Relaxed structures: Ia-3 Mg3P2(110) on F-43m ZnSe(110)

2 cells of Mg3P2(110) on 9 of ZnSe(110), with [001] along [1-1-4]; the film is strained by +0.1% and +0.1% in the plane and +0.1% along its normal. The learned potential PET-MAD placed the film on the substrate, for up to three pairs of terminations. DFT then relaxed up to 6 Å on each side of the interface, with the rest of the substrate held and the rest of the film rigid, and the same atoms of each slab alone.

The interface (120 Mg, 80 P, 90 Se and 90 Zn atoms), relaxed in r2SCAN+rVV10:
380
Lattice="3.9914 11.2894 0 -15.9657 5.6447 0 0 0 53.76" pbc="T T F"
Se -11.977 4.356 7.123
Se -7.986 4.356 7.123
Se -3.995 4.356 7.123
Se -0.003 4.356 7.123
Se -11.978 10.001 7.123
Se -7.986 10.001 7.123
Se -3.995 10.001 7.123
Se -0.003 10.001 7.123
Se -11.977 15.646 7.123
Zn -5.992 3.236 7.756
Zn -2 3.236 7.756
Zn -13.975 8.88 7.756
Zn -9.983 8.88 7.756
Zn -5.992 8.88 7.756
Zn -2 8.88 7.756
Zn 1.991 8.88 7.756
Zn -9.983 14.525 7.756
Zn -5.992 14.525 7.756
Zn -11.974 5.633 9.192
Zn -7.982 5.633 9.192
Zn -3.991 5.633 9.192
Zn 0.001 5.633 9.192
Zn -11.974 11.277 9.192
Zn -7.982 11.277 9.192
Zn -3.991 11.277 9.192
Zn 0.001 11.277 9.192
Zn -11.974 16.922 9.192
Se -1.996 1.408 9.293
Se -13.971 7.052 9.293
Se -9.979 7.052 9.293
Se -5.988 7.052 9.293
Se -1.996 7.052 9.293
Se 1.995 7.052 9.293
Se -9.979 12.697 9.293
Se -5.988 12.697 9.293
Se -1.996 12.697 9.293
Se -11.974 4.252 11.248
Se -7.982 4.252 11.248
Se -3.991 4.252 11.248
Se 0.001 4.252 11.248
Se -11.974 9.897 11.248
Se -7.982 9.897 11.248
Se -3.991 9.897 11.248
Se 0.001 9.897 11.248
Se -11.974 15.541 11.248
Zn -5.986 2.833 11.292
Zn -1.994 2.833 11.292
Zn -13.969 8.478 11.292
Zn -9.977 8.478 11.292
Zn -5.986 8.478 11.292
Zn -1.994 8.478 11.292
Zn 1.997 8.478 11.292
Zn -9.977 14.122 11.292
Zn -5.986 14.122 11.292
Zn 0 0 13.262
Se -1.996 1.411 13.262
Zn -11.974 5.645 13.262
Zn -7.983 5.645 13.262
Zn -3.991 5.645 13.262
Zn 0 5.645 13.262
Se -13.97 7.056 13.262
Se -9.979 7.056 13.262
Se -5.987 7.056 13.262
Se -1.996 7.056 13.262
Se 1.996 7.056 13.262
Zn -11.974 11.289 13.262
Zn -7.983 11.289 13.262
Zn -3.991 11.289 13.262
Zn 0 11.289 13.262
Se -9.979 12.701 13.262
Se -5.987 12.701 13.262
Se -1.996 12.701 13.262
Zn -5.987 2.822 15.257
Zn -1.996 2.822 15.257
Se -11.974 4.234 15.257
Se -7.983 4.233 15.257
Se -3.991 4.234 15.257
Se 0 4.233 15.257
Zn -13.97 8.467 15.257
Zn -9.979 8.467 15.257
Zn -5.987 8.467 15.257
Zn -1.996 8.467 15.257
Zn 1.996 8.467 15.257
Se -11.974 9.878 15.257
Se -7.983 9.878 15.257
Se -3.991 9.878 15.257
Se 0 9.878 15.257
Zn -9.979 14.112 15.257
Zn -5.987 14.112 15.257
Se -11.974 15.523 15.257
Zn 0 0 17.253
Se -1.996 1.411 17.253
Zn -11.974 5.645 17.253
Zn -7.983 5.645 17.253
Zn -3.991 5.645 17.253
Zn 0 5.645 17.253
Se -13.97 7.056 17.253
Se -9.979 7.056 17.253
Se -5.987 7.056 17.253
Se -1.996 7.056 17.253
Se 1.996 7.056 17.253
Zn -11.974 11.289 17.253
Zn -7.983 11.289 17.253
Zn -3.991 11.289 17.253
Zn 0 11.289 17.253
Se -9.979 12.701 17.253
Se -5.987 12.701 17.253
Se -1.996 12.701 17.253
Zn -5.987 2.822 19.249
Zn -1.996 2.822 19.249
Se -11.974 4.234 19.249
Se -7.983 4.233 19.249
Se -3.991 4.234 19.249
Se 0 4.233 19.249
Zn -13.97 8.467 19.249
Zn -9.979 8.467 19.249
Zn -5.987 8.467 19.249
Zn -1.996 8.467 19.249
Zn 1.996 8.467 19.249
Se -11.974 9.878 19.249
Se -7.983 9.878 19.249
Se -3.991 9.878 19.249
Se 0 9.878 19.249
Zn -9.979 14.112 19.249
Zn -5.987 14.112 19.249
Se -11.974 15.523 19.249
Se -14.067 6.979 21.147
Se -9.929 7.001 21.116
Zn -12.017 5.705 21.177
Zn -7.881 5.712 21.172
Se -5.879 7.071 21.219
Zn -12.007 11.331 21.185
Zn -7.879 11.433 21.176
Se -9.962 12.724 21.236
Se -2.047 1.339 21.286
Zn -3.937 5.6 21.252
Zn -0.03 5.567 21.298
Se -1.98 7.028 21.255
Se 1.932 7.026 21.27
Zn -0.029 11.185 21.348
Zn 3.907 11.178 21.291
Zn -3.937 11.259 21.332
Se -1.967 12.715 21.271
Se -5.895 12.855 21.379
Zn -9.7 8.599 22.886
Se -11.939 9.593 22.924
Zn -5.662 8.564 23.111
Se -7.683 9.937 23.101
Zn -6.105 2.932 23.186
Se -0.114 4.017 23.212
Zn -14.092 8.319 23.153
Zn -9.793 14.156 23.247
Zn -6.012 14.587 23.182
Se -12.057 15.26 23.234
Se -4.023 4.23 23.266
Se -7.898 4.55 23.278
Se -12.047 4.574 23.289
Zn -2.004 8.36 23.294
Zn -2.182 2.659 23.357
Se -0.035 9.777 23.415
Se -3.803 10.012 23.425
Zn 1.905 8.198 23.451
Zn -11.601 11.303 24.47
Zn 3.404 11.376 24.741
Se -14.331 6.768 25.033
Se -9.697 7.508 24.981
Se -9.658 12.503 25.05
Se 2.214 6.412 25.167
Zn -7.649 11.138 25.196
Zn -3.853 5.584 25.295
Zn -7.719 6.084 25.251
Zn -11.899 6.366 25.293
Se -1.605 6.751 25.298
Se -5.531 7.428 25.302
Se -2.461 13.041 25.296
Se -2.516 1.254 25.443
Zn -0.837 11.155 25.355
Zn 0.233 4.861 25.467
Se -6.215 14.311 25.643
Zn -4.678 12.468 25.972
Mg -4.276 9.415 26.978
Mg -0.364 8.14 27.142
P -6.228 11.143 27.093
Mg -6.49 3.55 27.225
P -4.149 4.464 27.31
P 0 3.516 27.377
Mg -10.218 4.931 27.356
P -1.796 10.235 27.417
Mg -12.416 12.656 27.369
Mg -7.924 13.437 27.45
Mg -14.185 7.43 27.501
P 1.964 9.026 27.493
P -7.865 5.751 27.603
Mg -9.302 7.904 27.595
Mg -1.828 5.202 27.676
P -11.697 7.009 27.662
Mg 0.82 11.151 27.695
Mg -5.488 6.489 27.87
Mg -11.754 15.547 27.876
P -10.263 13.708 28.148
Mg -0.812 1.967 29.292
Mg 0.825 4.667 29.442
P -0.738 6.741 29.355
P -4.742 8.304 29.415
Mg -6.679 9.922 29.358
Mg -5.255 12.86 29.406
P -6.806 14.882 29.396
Mg -4.346 3.309 29.468
P -14.934 5.877 29.493
P -12.81 11.148 29.486
Mg -10.315 11.748 29.547
P -6.914 2.554 29.554
Mg -2.231 8.671 29.591
Mg -11.692 8.862 29.58
P -9.127 9.448 29.618
Mg -1.659 11.714 29.585
Mg -12.379 5.611 29.663
Mg 1.606 7.745 29.671
P -3.145 1.125 29.802
Mg -8.461 4.595 29.805
Mg -11.186 14.986 30.997
Mg -5.308 6.681 31.349
P -0.161 3.297 31.429
Mg -1.531 5.486 31.417
P -6.107 11.543 31.392
Mg -7.562 13.754 31.48
P -3.947 4.545 31.649
P -11.939 7.325 31.616
Mg -9.41 7.721 31.567
P -1.901 10.172 31.625
Mg 0.661 10.575 31.582
Mg -4.418 9.722 31.674
P -7.714 5.865 31.832
Mg -14.534 6.99 31.751
P 2.335 8.706 31.847
P -9.91 12.849 31.831
Mg -6.332 3.631 31.883
Mg -8.486 10.76 31.899
Mg -12.356 12.088 31.862
Mg -2.508 2.428 31.972
Mg 0.544 4.259 33.619
P -4.736 7.98 33.556
Mg -11.561 8.952 33.616
Mg -1.583 11.774 33.616
Mg -5.443 12.727 33.619
P -10.723 16.447 33.556
Mg -12.166 5.781 33.667
Mg -2.187 8.604 33.667
Mg -8.688 4.552 33.843
P -1.021 6.367 33.754
Mg 1.29 7.374 33.843
P -9.002 9.192 33.755
P 0.977 12.015 33.755
P -7.008 14.834 33.754
Mg -3.56 5.708 33.889
Mg -7.168 7.395 33.894
Mg 2.811 10.217 33.894
Mg -9.547 14.175 33.889
P -13.084 10.935 33.958
P -3.105 13.758 33.958
Mg -2.373 2.323 35.597
Mg -8.361 10.79 35.597
Mg -14.572 6.553 35.653
P -12.089 7.404 35.67
Mg -4.593 9.375 35.653
P -2.111 10.227 35.67
Mg -6.202 4.008 35.82
Mg -12.189 12.475 35.82
P 0.07 3.106 35.872
P -7.915 5.928 35.873
Mg -9.623 7.852 35.926
P 2.063 8.75 35.873
Mg 0.356 10.674 35.926
P -5.917 11.573 35.872
P -3.737 4.456 36.073
Mg -1.254 5.304 36.091
Mg -13.455 9.537 36.148
Mg -3.476 12.359 36.148
P -9.724 12.923 36.073
Mg -7.241 13.771 36.091
P -8.729 9.391 37.789
P 1.249 12.213 37.789
Mg -8.659 4.462 37.852
Mg -12.263 6.149 37.853
Mg -7.139 7.307 37.9
Mg 1.319 7.285 37.852
Mg -2.284 8.971 37.853
Mg 2.84 10.13 37.9
P -6.821 2.665 37.991
P -14.804 5.49 37.988
P -4.826 8.312 37.988
P -12.808 11.132 37.991
Mg -0.403 1.953 38.123
Mg -4.263 2.907 38.129
Mg -3.655 6.077 38.075
Mg -6.39 10.42 38.123
Mg -10.251 11.374 38.129
Mg -9.643 14.544 38.075
P -1.109 6.7 38.189
P -7.097 15.167 38.189
Mg -13.314 9.482 39.831
Mg -3.335 12.304 39.831
P -8.095 5.998 39.905
Mg -9.493 8.218 39.886
P 1.884 8.82 39.905
Mg 0.486 11.04 39.886
P -3.922 4.52 40.106
Mg -1.382 4.94 40.051
P -11.906 7.339 40.107
P -1.927 10.161 40.107
P -9.909 12.987 40.106
Mg -7.37 13.407 40.051
Mg -6.462 4.095 40.161
Mg -12.449 12.562 40.161
P 0.25 3.038 40.306
Mg -14.32 6.462 40.325
Mg -4.342 9.284 40.325
P -5.737 11.505 40.306
Mg -10.495 5.197 40.381
Mg -0.516 8.019 40.381
P -12.722 10.781 42.022
P -2.744 13.603 42.022
Mg -4.165 2.958 42.12
Mg -3.575 6.168 42.055
Mg -7.412 7.108 42.065
Mg 2.567 9.93 42.065
Mg -10.152 11.425 42.12
Mg -9.562 14.635 42.055
P -1.011 6.374 42.21
P -9.018 9.18 42.21
P 0.961 12.003 42.21
P -6.998 14.841 42.21
Mg -0.711 1.704 42.27
Mg -6.698 10.171 42.27
Mg 0.797 4.544 42.352
P -5.1 8.129 42.404
Mg -11.558 8.497 42.376
Mg -1.58 11.319 42.376
Mg -5.19 13.011 42.352
P -11.087 16.596 42.404
Mg -6.559 3.765 44.065
P -4.091 4.638 44.103
Mg -10.284 5.114 44.07
Mg -0.305 7.936 44.07
Mg -12.546 12.232 44.065
P -10.078 13.105 44.103
P -7.877 5.964 44.316
P 2.102 8.786 44.316
P -0.043 3.066 44.365
Mg -1.638 5.071 44.407
Mg -14.265 6.796 44.386
Mg -4.287 9.619 44.386
P -6.03 11.533 44.365
Mg -7.625 13.538 44.407
P -11.75 7.197 44.575
Mg -9.242 8.137 44.581
P -1.771 10.02 44.575
Mg 0.737 10.96 44.581
Mg -5.451 6.756 44.691
Mg -11.438 15.223 44.691
Mg 1.007 4.637 45.963
Mg -4.981 13.104 45.963
Mg -4.191 3.12 46.062
Mg -10.179 11.588 46.062
Mg -0.821 1.306 46.19
Mg -6.808 9.773 46.19
Mg -12.471 5.324 46.33
P -0.639 6.531 46.293
Mg -2.493 8.147 46.33
Mg -11.558 8.996 46.327
Mg -1.579 11.818 46.327
P -6.626 14.998 46.293
P -6.738 2.752 46.445
Mg -8.324 4.693 46.425
Mg 1.654 7.515 46.425
P -12.726 11.219 46.445
P -14.864 5.471 46.531
P -4.886 8.293 46.531
P -9.162 9.463 46.711
P 0.817 12.285 46.711

The strained slab of Ia-3 Mg3P2(110) alone (120 Mg and 80 P atoms), relaxed in r2SCAN+rVV10:
200
Lattice="3.9914 11.2894 0 -15.9657 5.6447 0 0 0 33.6" pbc="T T F"
P -4.176 4.552 7.001
P -10.163 13.019 7.001
P 0.032 3.097 7.179
Mg -6.488 3.779 7.17
Mg -10.278 5.23 7.178
P -7.886 5.887 7.244
Mg -0.3 8.052 7.178
P 2.092 8.709 7.245
P -5.955 11.564 7.179
Mg -12.475 12.246 7.17
Mg -14.076 7.256 7.427
P -11.624 7.296 7.405
Mg -4.098 10.078 7.427
P -1.645 10.118 7.405
Mg -1.792 4.685 7.461
Mg -7.78 13.152 7.461
Mg -9.197 7.96 7.695
Mg 0.782 10.783 7.694
Mg -5.447 6.522 7.757
Mg -11.434 14.989 7.757
Mg -0.693 1.697 9.148
P -0.799 6.496 9.07
Mg -6.68 10.164 9.148
P -6.786 14.963 9.07
Mg -4.298 3.353 9.213
Mg 0.831 4.413 9.181
Mg -10.285 11.82 9.213
Mg -5.156 12.881 9.18
P -14.784 5.536 9.308
P -4.806 8.359 9.308
P -6.841 2.614 9.395
P -12.828 11.081 9.395
Mg -8.388 4.718 9.523
Mg -12.211 5.741 9.481
Mg 1.59 7.54 9.523
Mg -2.233 8.563 9.481
Mg -11.616 8.876 9.455
Mg -1.638 11.699 9.455
P -9.094 9.534 9.594
P 0.884 12.356 9.594
Mg -5.293 6.687 11.208
Mg -11.28 15.154 11.208
P -0.11 3.19 11.293
Mg -1.498 5.387 11.259
P -6.097 11.658 11.293
Mg -7.485 13.854 11.259
Mg -9.359 7.758 11.447
Mg 0.62 10.581 11.446
P -3.913 4.525 11.493
Mg -14.446 6.945 11.539
P -11.899 7.332 11.493
Mg -4.467 9.767 11.539
P -1.92 10.154 11.493
P -9.9 12.992 11.493
Mg -6.311 3.64 11.713
P -7.71 5.862 11.676
P 2.269 8.684 11.676
Mg -12.298 12.107 11.713
Mg -2.489 2.387 11.773
Mg -8.476 10.854 11.773
P -4.73 7.987 13.401
P -10.717 16.454 13.401
Mg 0.549 4.267 13.465
Mg -12.16 5.789 13.513
Mg -2.181 8.611 13.513
Mg -11.555 8.959 13.462
Mg -1.577 11.782 13.462
Mg -5.438 12.734 13.465
P -1.015 6.375 13.6
P -8.996 9.2 13.601
P 0.982 12.023 13.601
P -7.002 14.842 13.6
Mg -8.682 4.56 13.689
Mg -3.554 5.716 13.735
Mg -7.162 7.402 13.739
Mg 1.296 7.382 13.689
Mg 2.817 10.225 13.739
Mg -9.541 14.183 13.735
P -13.078 10.943 13.804
P -3.099 13.766 13.804
Mg -2.368 2.33 15.443
Mg -8.355 10.797 15.443
Mg -14.566 6.56 15.498
P -12.084 7.412 15.516
Mg -4.588 9.383 15.498
P -2.105 10.234 15.516
P 0.076 3.114 15.717
Mg -6.196 4.016 15.665
P -7.909 5.936 15.718
P 2.069 8.758 15.718
P -5.911 11.581 15.717
Mg -12.184 12.483 15.665
Mg -9.617 7.86 15.771
Mg 0.362 10.682 15.771
P -3.731 4.463 15.918
Mg -1.248 5.311 15.936
P -9.718 12.931 15.918
Mg -7.235 13.779 15.936
Mg -13.449 9.544 15.994
Mg -3.47 12.367 15.994
P -8.723 9.399 17.634
P 1.255 12.221 17.634
Mg -8.653 4.47 17.698
Mg -12.257 6.157 17.699
Mg -7.133 7.315 17.746
Mg 1.325 7.292 17.698
Mg -2.278 8.979 17.699
Mg 2.846 10.138 17.746
P -6.815 2.673 17.836
P -14.799 5.497 17.834
P -4.82 8.32 17.834
P -12.802 11.14 17.836
Mg -3.65 6.085 17.921
Mg -9.637 14.552 17.921
Mg -0.397 1.961 17.969
Mg -4.258 2.915 17.975
P -1.104 6.708 18.035
Mg -6.384 10.428 17.969
Mg -10.245 11.382 17.975
P -7.091 15.175 18.035
Mg -9.487 8.226 19.732
Mg -13.308 9.49 19.677
Mg 0.491 11.048 19.732
Mg -3.329 12.312 19.677
P -8.089 6.006 19.751
P 1.889 8.828 19.751
Mg -1.377 4.948 19.897
Mg -7.364 13.415 19.897
Mg -6.456 4.103 20.007
P -3.916 4.528 19.951
P -11.9 7.346 19.952
P -1.921 10.169 19.952
Mg -12.443 12.57 20.007
P -9.903 12.995 19.951
P 0.256 3.046 20.152
Mg -10.489 5.205 20.227
Mg -14.314 6.47 20.17
Mg -0.511 8.027 20.227
Mg -4.336 9.292 20.17
P -5.731 11.513 20.152
Mg -3.569 6.176 21.9
Mg -7.406 7.116 21.911
Mg 2.573 9.938 21.911
P -12.716 10.788 21.868
P -2.738 13.611 21.868
Mg -9.556 14.643 21.9
Mg -4.16 2.965 21.966
Mg -10.147 11.432 21.966
Mg -0.706 1.711 22.115
P -1.005 6.382 22.056
P -9.012 9.188 22.055
Mg -6.693 10.178 22.115
P 0.966 12.01 22.055
P -6.992 14.849 22.056
Mg 0.803 4.552 22.198
P -5.094 8.137 22.25
Mg -11.552 8.505 22.221
Mg -1.574 11.327 22.221
Mg -5.184 13.019 22.198
P -11.081 16.604 22.25
Mg -6.553 3.772 23.911
P -4.085 4.646 23.949
Mg -10.278 5.122 23.916
Mg -0.299 7.944 23.916
Mg -12.54 12.239 23.911
P -10.072 13.113 23.949
P -0.037 3.073 24.21
P -7.871 5.972 24.162
Mg -14.259 6.804 24.232
P 2.108 8.794 24.162
Mg -4.281 9.626 24.232
P -6.025 11.54 24.21
Mg -1.632 5.079 24.253
Mg -7.619 13.546 24.253
P -11.744 7.205 24.421
Mg -9.236 8.145 24.427
P -1.765 10.027 24.421
Mg 0.743 10.967 24.427
Mg -5.445 6.764 24.537
Mg -11.432 15.231 24.537
Mg 1.012 4.645 25.808
Mg -4.975 13.112 25.808
Mg -4.186 3.128 25.908
Mg -10.173 11.595 25.908
Mg -0.815 1.314 26.035
Mg -6.803 9.781 26.035
P -0.633 6.539 26.138
P -6.62 15.006 26.138
Mg -12.466 5.332 26.175
Mg -2.487 8.154 26.175
Mg -11.552 9.003 26.172
Mg -1.573 11.826 26.172
P -6.733 2.76 26.291
Mg -8.319 4.701 26.271
Mg 1.66 7.523 26.271
P -12.72 11.227 26.291
P -14.859 5.479 26.377
P -4.88 8.301 26.377
P -9.156 9.471 26.557
P 0.823 12.293 26.557
